Relaxed structures: Pmn21 Cu2ZnSiS4(010) on P-6m2 InSe(0001)

2 cells of Cu2ZnSiS4(010) on 6 of InSe(0001), with [100] along [1-100]; the film is strained by −1.0% and −4.2% in the plane and +2.7% along its normal. The learned potential PET-MAD placed the film on the substrate, for up to three pairs of terminations. DFT then relaxed up to 6 Å on each side of the interface, with the rest of the substrate held and the rest of the film rigid, and the same atoms of each slab alone.

The interface (24 Cu, 48 In, 48 S, 48 Se, 12 Si and 12 Zn atoms), relaxed in r2SCAN+rVV10:
192
Lattice="0 6.9732 0 -12.0779 0 0 0 0 64.8" pbc="T T F"
Se -12.073 0.007 6.738
Se -8.047 0.007 6.738
Se -4.021 0.007 6.738
Se -10.06 3.493 6.738
Se -6.034 3.493 6.738
Se -2.008 3.493 6.738
In -12.073 2.331 8.01
In -8.047 2.331 8.01
In -4.021 2.331 8.01
In -10.06 5.817 8.01
In -6.034 5.817 8.01
In -2.008 5.817 8.01
In -8.052 2.324 10.799
In -4.026 2.324 10.799
In 0 2.324 10.799
In -10.065 5.811 10.799
In -6.039 5.811 10.799
In -2.013 5.811 10.799
Se -8.052 0 12.067
Se -4.026 0 12.067
Se 0 0 12.067
Se -10.065 3.487 12.067
Se -6.039 3.487 12.067
Se -2.013 3.487 12.067
Se -10.065 1.162 15.189
Se -6.039 1.162 15.189
Se -2.013 1.162 15.189
Se -8.052 4.649 15.189
Se -4.026 4.649 15.189
Se 0 4.649 15.189
In -8.052 0 16.457
In -4.026 0 16.457
In 0 0 16.457
In -10.065 3.487 16.457
In -6.039 3.487 16.457
In -2.013 3.487 16.457
In -8.052 0 19.244
In -4.026 0 19.244
In 0 0 19.244
In -10.065 3.487 19.244
In -6.039 3.487 19.244
In -2.013 3.487 19.244
Se -10.065 1.162 20.513
Se -6.039 1.162 20.513
Se -2.013 1.162 20.513
Se -8.052 4.649 20.513
Se -4.026 4.649 20.513
Se 0 4.649 20.513
Se -8.052 0 23.634
Se -4.026 0 23.634
Se 0 0 23.634
Se -10.065 3.487 23.634
Se -6.039 3.487 23.634
Se -2.013 3.487 23.634
In -8.052 2.324 24.902
In -4.026 2.324 24.902
In 0 2.324 24.902
In -10.065 5.811 24.902
In -6.039 5.811 24.902
In -2.013 5.811 24.902
In -8.052 2.324 27.69
In -4.026 2.324 27.69
In 0 2.324 27.69
In -10.065 5.811 27.69
In -6.039 5.811 27.69
In -2.013 5.811 27.69
Se -8.052 0 28.958
Se -4.026 0 28.958
Se 0 0 28.958
Se -10.065 3.487 28.958
Se -6.039 3.487 28.958
Se -2.013 3.487 28.958
Se -10.065 1.162 32.079
Se -6.039 1.162 32.079
Se -2.013 1.162 32.079
Se -8.052 4.649 32.079
Se -4.026 4.649 32.079
Se 0 4.649 32.079
In -4.027 0.008 33.35
In -6.045 3.482 33.338
In -2.007 3.485 33.344
In -8.046 6.969 33.34
In -0.006 6.967 33.337
In -10.066 3.498 33.35
In -4.032 0.016 36.141
In -10.067 3.508 36.144
In -6.07 3.455 36.118
In -1.994 3.458 36.131
In -8.03 6.939 36.12
In -0.03 6.937 36.114
Se -10.073 1.143 37.295
Se -4.039 4.631 37.32
Se -2.002 1.146 37.419
Se -6.056 1.15 37.427
Se -8.039 4.636 37.436
Se -0.015 4.638 37.449
S -9.995 2.838 40.3
S -3.954 2.811 40.269
S -9.993 6.393 40.292
S -3.956 6.415 40.274
Cu -6.039 2.912 40.891
Cu -0.008 2.916 40.894
Cu -6.041 6.311 40.894
Cu -0.006 6.3 40.887
Si -9.395 1.127 41.403
S -7.242 1.126 41.383
Si -3.351 1.127 41.41
S -1.197 1.121 41.382
Zn -9.451 4.617 41.648
Zn -3.425 4.612 41.602
S -7.113 4.611 41.801
S -1.086 4.611 41.807
S -10.071 1.124 43.442
S -4.029 1.126 43.447
Zn -6.342 1.125 43.531
Zn -0.305 1.125 43.531
S -10.265 4.612 43.799
Si -6.347 4.611 43.794
S -4.22 4.612 43.772
Si -0.315 4.611 43.798
Cu -9.301 2.801 44.771
Cu -3.265 2.811 44.771
S -7.059 2.906 44.85
S -7.059 6.317 44.848
Cu -9.302 6.421 44.773
Cu -3.267 6.413 44.772
S -1.023 2.904 44.852
S -1.024 6.319 44.851
S -10.072 2.801 46.922
S -4.033 2.801 46.922
S -10.075 6.423 46.923
S -4.036 6.423 46.923
Cu -6.284 2.912 46.99
Cu -0.245 2.912 46.99
Cu -6.29 6.307 46.988
Cu -0.251 6.307 46.988
Si -9.368 1.125 48.03
S -7.239 1.125 48.008
Si -3.329 1.125 48.03
S -1.2 1.125 48.008
Zn -9.4 4.612 48.189
Zn -3.361 4.612 48.189
S -7.08 4.611 48.287
S -1.042 4.611 48.287
S -10.099 1.126 50.032
S -4.06 1.126 50.032
Zn -6.377 1.126 50.136
Zn -0.338 1.126 50.136
S -10.261 4.612 50.316
Si -6.35 4.613 50.289
S -4.222 4.612 50.316
Si -0.311 4.613 50.289
Cu -9.305 2.82 51.333
Cu -3.266 2.82 51.333
Cu -9.306 6.404 51.333
Cu -3.267 6.404 51.333
S -7.053 2.937 51.4
S -1.014 2.937 51.4
S -7.055 6.288 51.398
S -1.016 6.288 51.398
S -10.086 2.841 53.456
S -4.047 2.841 53.456
S -10.09 6.395 53.456
S -4.051 6.395 53.456
Cu -6.293 2.945 53.557
Cu -0.254 2.945 53.557
Cu -6.298 6.28 53.553
Cu -0.259 6.28 53.553
Si -9.383 1.131 54.502
S -7.254 1.128 54.52
Si -3.344 1.131 54.502
S -1.215 1.128 54.52
Zn -9.383 4.619 54.791
Zn -3.344 4.619 54.791
S -7.064 4.615 54.896
S -1.025 4.615 54.896
S -10.168 1.13 56.475
S -4.13 1.13 56.475
Zn -6.498 1.133 56.707
Zn -0.459 1.133 56.707
S -10.269 4.615 56.947
Si -6.379 4.618 56.943
S -4.23 4.615 56.947
Si -0.341 4.618 56.943
Cu -9.021 2.811 57.321
Cu -2.982 2.811 57.321
Cu -9.026 6.421 57.318
Cu -2.987 6.421 57.318
S -6.988 2.932 58.079
S -0.949 2.932 58.079
S -6.991 6.304 58.075
S -0.952 6.304 58.075

The strained slab of Pmn21 Cu2ZnSiS4(010) alone (24 Cu, 48 S, 12 Si and 12 Zn atoms), relaxed in r2SCAN+rVV10:
96
Lattice="0 6.9732 0 -12.0779 0 0 0 0 32" pbc="T T F"
S -10.005 2.815 7.091
S -3.967 2.815 7.09
S -10.005 6.4 7.09
S -3.966 6.4 7.09
Cu -12.061 2.91 7.803
Cu -6.023 2.909 7.803
Cu -12.061 6.305 7.803
Cu -6.022 6.304 7.803
Si -9.401 1.121 8.221
S -7.247 1.12 8.223
Si -3.362 1.121 8.221
S -1.208 1.121 8.223
Zn -9.478 4.607 8.443
Zn -3.439 4.608 8.443
S -7.132 4.607 8.661
S -1.093 4.608 8.661
S -10.074 1.12 10.266
S -4.035 1.12 10.266
Zn -6.348 1.121 10.373
Zn -0.309 1.121 10.373
S -10.265 4.606 10.618
Si -6.356 4.607 10.647
S -4.226 4.607 10.618
Si -0.317 4.607 10.647
Cu -9.307 2.797 11.605
Cu -3.269 2.797 11.605
Cu -9.309 6.416 11.607
Cu -3.27 6.416 11.607
S -7.064 2.897 11.698
S -1.025 2.898 11.698
S -7.065 6.316 11.696
S -1.026 6.316 11.696
S -10.069 2.794 13.761
S -4.03 2.794 13.761
Cu -6.28 2.905 13.83
Cu -0.241 2.905 13.83
Cu -6.286 6.3 13.827
Cu -0.247 6.3 13.827
S -10.071 6.416 13.762
S -4.032 6.416 13.762
S -7.236 1.118 14.848
S -1.197 1.118 14.848
Si -9.364 1.118 14.87
Si -3.325 1.118 14.87
Zn -9.396 4.605 15.029
Zn -3.357 4.605 15.029
S -7.077 4.604 15.126
S -1.038 4.604 15.126
S -10.095 1.118 16.872
S -4.056 1.118 16.872
Zn -6.373 1.119 16.976
Zn -0.334 1.119 16.976
Si -6.347 4.605 17.129
Si -0.308 4.605 17.129
S -10.257 4.605 17.156
S -4.218 4.605 17.156
Cu -9.302 2.813 18.172
Cu -3.263 2.813 18.172
S -7.05 2.93 18.239
S -1.011 2.93 18.239
S -7.052 6.281 18.238
S -1.013 6.281 18.238
Cu -9.303 6.396 18.173
Cu -3.264 6.396 18.173
S -10.082 2.834 20.296
S -4.043 2.834 20.296
S -10.086 6.388 20.296
S -4.047 6.388 20.296
Cu -6.289 2.938 20.396
Cu -0.25 2.938 20.396
Cu -6.294 6.273 20.392
Cu -0.255 6.273 20.392
Si -9.379 1.123 21.341
Si -3.34 1.123 21.341
S -7.25 1.12 21.36
S -1.211 1.12 21.36
Zn -9.38 4.611 21.631
Zn -3.341 4.611 21.631
S -7.061 4.608 21.735
S -1.022 4.608 21.735
S -10.165 1.123 23.315
S -4.126 1.123 23.315
Zn -6.494 1.126 23.546
Zn -0.455 1.126 23.546
S -10.265 4.608 23.786
Si -6.376 4.61 23.782
S -4.226 4.608 23.786
Si -0.337 4.61 23.782
Cu -9.018 2.804 24.16
Cu -2.979 2.804 24.16
Cu -9.022 6.413 24.157
Cu -2.983 6.413 24.157
S -6.985 2.925 24.918
S -0.946 2.925 24.918
S -6.987 6.297 24.915
S -0.948 6.297 24.915
